Relaxed surfaces of Zn5Si4Bi2F36 (P-3)

Miller indices refer to the conventional cell with roughly a = 5.0 Å, c = 26.4 Å. A slab's termination, or an adsorbate's site, needn't be the most stable one. Unless it was free, the lattice is the bulk crystal's, which may come from another functional.

A (0001) slab (2 Bi, 36 F, 4 Si and 5 Zn atoms), relaxed in r2SCAN+rVV10:
47
Lattice="4.9697 0 0 -2.4849 4.3039 0 0 0 38.5024" pbc="T T F"
F 1.616 0.026 7.337
F 4.139 1.386 7.337
F 1.7 2.891 7.337
Bi 0 2.869 8.318
F 0.854 1.561 9.675
F -1.56 2.784 9.675
F 0.706 4.263 9.675
Zn 2.485 1.435 10.847
F 1.38 0.17 11.977
F 4.132 1.11 11.977
F 1.942 3.023 11.977
Si 0 0 12.945
F 0.536 1.279 13.917
F -1.645 3.2 13.917
F 1.109 4.129 13.917
Zn 0 2.869 15.044
F 1.955 0.153 16.177
F 3.86 1.617 16.177
F 1.64 2.534 16.177
Si 2.485 1.435 17.148
F 3.33 0.335 18.119
F 1.11 1.253 18.119
F 3.015 2.716 18.119
Zn 0 0 19.251
F -0.53 1.588 20.383
F 1.375 3.051 20.383
F -0.845 3.969 20.383
Si 0 2.869 21.354
F 0.845 1.77 22.326
F -1.375 2.687 22.326
F 0.53 4.151 22.326
Zn 2.485 1.435 23.458
F 1.376 0.175 24.586
F 4.13 1.104 24.586
F 1.948 3.025 24.586
Si 0 0 25.557
F 0.543 1.281 26.525
F -1.647 3.194 26.525
F 1.104 4.133 26.525
Zn 0 2.869 27.656
F 1.779 0.041 28.828
F 4.045 1.52 28.828
F 1.631 2.743 28.828
Bi 2.485 1.435 30.185
F 0.785 1.413 31.165
F -1.654 2.917 31.165
F 0.869 4.277 31.165

A (0001) slab (4 Bi, 72 F, 8 Si and 10 Zn atoms), relaxed in r2SCAN+rVV10 with the first 48 atoms held:
94
Lattice="4.9697 0 0 -2.4849 4.3039 0 0 0 65.0807" pbc="T T F"
Zn 0 0 19.251
F -0.51 1.587 20.409
F 1.365 3.069 20.409
F -0.855 3.952 20.409
Si 0 2.869 21.38
F 0.856 1.786 22.351
F -1.366 2.67 22.351
F 0.51 4.152 22.351
Zn 2.485 1.435 23.51
F 1.367 0.192 24.664
F 4.12 1.088 24.664
F 1.968 3.024 24.664
Si 0 0 25.635
F 0.524 1.28 26.604
F -1.638 3.21 26.604
F 1.114 4.117 26.604
Zn 0 2.869 27.756
F 1.802 0.05 28.957
F 4.025 1.535 28.957
F 1.627 2.719 28.957
Bi 2.485 1.435 30.306
F 0.798 1.414 31.272
F -1.66 2.906 31.272
F 0.862 4.288 31.272
F 1.623 0.016 33.808
F 4.144 1.398 33.808
F 1.687 2.89 33.808
Bi 0 2.869 34.775
F 0.857 1.585 36.124
F -1.541 2.769 36.124
F 0.683 4.254 36.124
Zn 2.485 1.435 37.325
F 1.371 0.187 38.477
F 4.123 1.094 38.477
F 1.961 3.023 38.477
Si 0 0 39.445
F 0.517 1.28 40.417
F -1.635 3.216 40.417
F 1.118 4.112 40.417
Zn 0 2.869 41.571
F 1.975 0.152 42.729
F 3.85 1.634 42.729
F 1.629 2.517 42.729
Si 2.485 1.435 43.7
F 3.34 0.352 44.672
F 1.119 1.235 44.672
F 2.995 2.717 44.672
Zn 0 0 45.83
F 1.616 0.026 7.337
F 4.139 1.386 7.337
F 1.7 2.891 7.337
Bi 0 2.869 8.318
F 0.854 1.561 9.675
F -1.56 2.784 9.675
F 0.706 4.263 9.675
Zn 2.485 1.435 10.847
F 1.38 0.17 11.977
F 4.132 1.11 11.977
F 1.942 3.023 11.977
Si 0 0 12.945
F 0.536 1.279 13.917
F -1.645 3.2 13.917
F 1.109 4.129 13.917
Zn 0 2.869 15.044
F 1.955 0.153 16.177
F 3.86 1.617 16.177
F 1.64 2.534 16.177
Si 2.485 1.435 17.148
F 3.33 0.335 18.119
F 1.11 1.253 18.119
F 3.015 2.716 18.119
F -0.53 1.588 46.961
F 1.375 3.051 46.961
F -0.845 3.969 46.961
Si 0 2.869 47.933
F 0.845 1.77 48.904
F -1.375 2.687 48.904
F 0.53 4.151 48.904
Zn 2.485 1.435 50.037
F 1.376 0.175 51.164
F 4.13 1.104 51.164
F 1.948 3.025 51.164
Si 0 0 52.136
F 0.543 1.281 53.104
F -1.647 3.194 53.104
F 1.104 4.133 53.104
Zn 0 2.869 54.234
F 1.779 0.041 55.406
F 4.045 1.52 55.406
F 1.631 2.743 55.406
Bi 2.485 1.435 56.763
F 0.785 1.413 57.743
F -1.654 2.917 57.743
F 0.869 4.277 57.743
